Relaxed surfaces of CuNiAl (P-3m1)

Miller indices refer to the conventional cell with roughly a = 4.0 Å, c = 4.9 Å. A slab's termination, or an adsorbate's site, needn't be the most stable one. Unless it was free, the lattice is the bulk crystal's, which may come from another functional.

A (0001) slab (12 Al, 12 Cu and 12 Ni atoms), relaxed in r2SCAN:
36
Lattice="4.0535 0 0 0 7.0209 0 0 0 28.9798" pbc="T T F"
Cu 0 6.673 7.356
Al 2.027 5.35 7.911
Al 0 2.068 8.115
Ni 2.027 0.71 8.52
Ni 0 4.444 8.792
Cu 2.027 3.14 9.324
Cu 0 6.827 9.705
Ni 2.027 5.529 10.357
Ni 0 2.229 10.547
Al 2.027 0.925 10.929
Al 0 4.582 11.195
Cu 2.027 3.3 11.882
Cu 0 6.998 12.127
Al 2.027 5.706 12.86
Al 0 2.341 13.083
Ni 2.027 1.064 13.435
Ni 0 4.717 13.703
Cu 2.027 3.434 14.401
Cu 0 0.076 14.579
Ni 2.027 5.814 15.277
Ni 0 2.446 15.545
Al 2.027 1.17 15.897
Al 0 4.825 16.12
Cu 2.027 3.533 16.853
Cu 0 0.211 17.098
Al 2.027 5.949 17.785
Al 0 2.585 18.05
Ni 2.027 1.282 18.433
Ni 0 5.002 18.623
Cu 2.027 3.704 19.275
Cu 0 0.37 19.655
Ni 2.027 6.087 20.187
Ni 0 2.8 20.46
Al 2.027 1.443 20.865
Al 0 5.182 21.069
Cu 2.027 3.858 21.624

A (0001) slab (6 Al, 6 Cu and 6 Ni atoms), relaxed in r2SCAN with the first 6 atoms held:
18
Lattice="4.0535 0 0 -2.0268 3.5105 0 0 0 28.0183" pbc="T T F"
Al 0 2.34 12.017
Ni 2.027 1.17 12.6
Cu 0 0 13.528
Ni 0 2.34 14.457
Al 2.027 1.17 15.04
Cu 0 0 16.002
Al 0 2.34 7.157
Ni 2.027 1.17 7.776
Cu 0 0 8.46
Ni 0 2.34 9.537
Al 2.027 1.17 10.127
Cu 0 0 11.014
Al 0 2.34 17.01
Ni 2.027 1.17 17.551
Cu 0 0 18.426
Ni 0 2.34 19.501
Al 2.027 1.17 20.002
Cu 0 0 20.773

A (11-20) slab (12 Al, 12 Cu and 12 Ni atoms), relaxed in r2SCAN:
36
Lattice="4.9466 0 0 0 7.0209 0 0 0 24.2738" pbc="T T F"
Al 1.593 2.35 6.967
Al 3.353 4.671 6.967
Cu 0 0 7.11
Cu 2.473 0 7.118
Ni 4.083 2.366 7.179
Ni 0.864 4.655 7.179
Ni 0.936 1.208 9.066
Al 3.436 1.156 9.102
Cu 0 3.51 9.149
Cu 2.473 3.51 9.107
Ni 4.01 5.813 9.066
Al 1.51 5.865 9.102
Cu 0 0 11.1
Cu 2.473 0 11.115
Al 1.512 2.339 11.126
Ni 4.02 2.336 11.126
Ni 0.926 4.685 11.126
Al 3.434 4.682 11.126
Ni 0.926 1.175 13.148
Al 3.434 1.171 13.148
Al 1.512 5.85 13.148
Ni 4.02 5.846 13.148
Cu 0 3.51 13.173
Cu 2.473 3.51 13.159
Cu 0 0 15.125
Cu 2.473 0 15.166
Ni 4.01 2.302 15.208
Al 1.51 2.355 15.172
Ni 0.936 4.719 15.208
Al 3.436 4.666 15.172
Ni 0.864 1.144 17.095
Ni 4.083 5.877 17.095
Cu 0 3.51 17.164
Cu 2.473 3.51 17.155
Al 3.353 1.16 17.307
Al 1.593 5.86 17.307

A (01-12) slab (12 Al, 12 Cu and 12 Ni atoms), relaxed in r2SCAN:
36
Lattice="4.0535 0 0 0 8.5885 0 0 0 24.4735" pbc="T T F"
Al 2.027 2.945 7.032
Cu 0 1.437 7.209
Cu 2.027 5.71 7.209
Al 2.027 8.47 7.18
Ni 0 4.191 7.344
Ni 0 7.192 7.271
Ni 2.027 1.466 9.082
Al 0 5.779 9.137
Cu 0 0.024 9.231
Cu 2.027 4.272 9.217
Ni 2.027 7.121 9.246
Al 0 2.771 9.322
Al 2.027 0.083 11.1
Cu 2.027 2.852 11.225
Ni 0 4.353 11.151
Cu 0 7.174 11.228
Ni 0 1.375 11.313
Al 2.027 5.667 11.324
Al 0 2.943 13.149
Cu 2.027 1.435 13.245
Cu 0 5.758 13.249
Ni 2.027 7.234 13.161
Ni 2.027 4.256 13.322
Al 0 8.526 13.374
Ni 0 1.488 15.228
Al 2.027 5.838 15.151
Cu 2.027 8.585 15.242
Al 2.027 2.83 15.336
Cu 0 4.337 15.256
Ni 0 7.143 15.391
Ni 2.027 4.418 17.13
Ni 2.027 1.417 17.202
Al 0 0.14 17.293
Cu 0 2.9 17.264
Cu 2.027 7.172 17.265
Al 0 5.664 17.441

A (10-10) slab (8 Al, 8 Cu and 8 Ni atoms), relaxed in r2SCAN with the first 8 atoms held:
24
Lattice="4.0535 0 0 0 4.9466 0 0 0 27.0117" pbc="T T F"
Ni 0 0.929 11.751
Al 0 3.435 11.751
Al 2.027 1.512 12.921
Ni 2.027 4.018 12.921
Cu 0 0 14.091
Cu 0 2.473 14.091
Ni 2.027 0.929 15.261
Al 2.027 3.435 15.261
Cu 0 0.032 7.251
Cu 0 2.454 7.264
Al 2.027 3.599 8.092
Ni 2.027 1.123 8.182
Ni 0 3.976 9.434
Al 0 1.473 9.468
Cu 2.027 0.046 10.539
Cu 2.027 2.532 10.527
Al 0 1.309 16.486
Ni 0 3.796 16.543
Cu 2.027 2.395 17.513
Cu 2.027 4.871 17.493
Ni 0 0.458 18.846
Al 0 2.971 18.955
Ni 2.027 3.876 19.66
Al 2.027 1.359 19.83
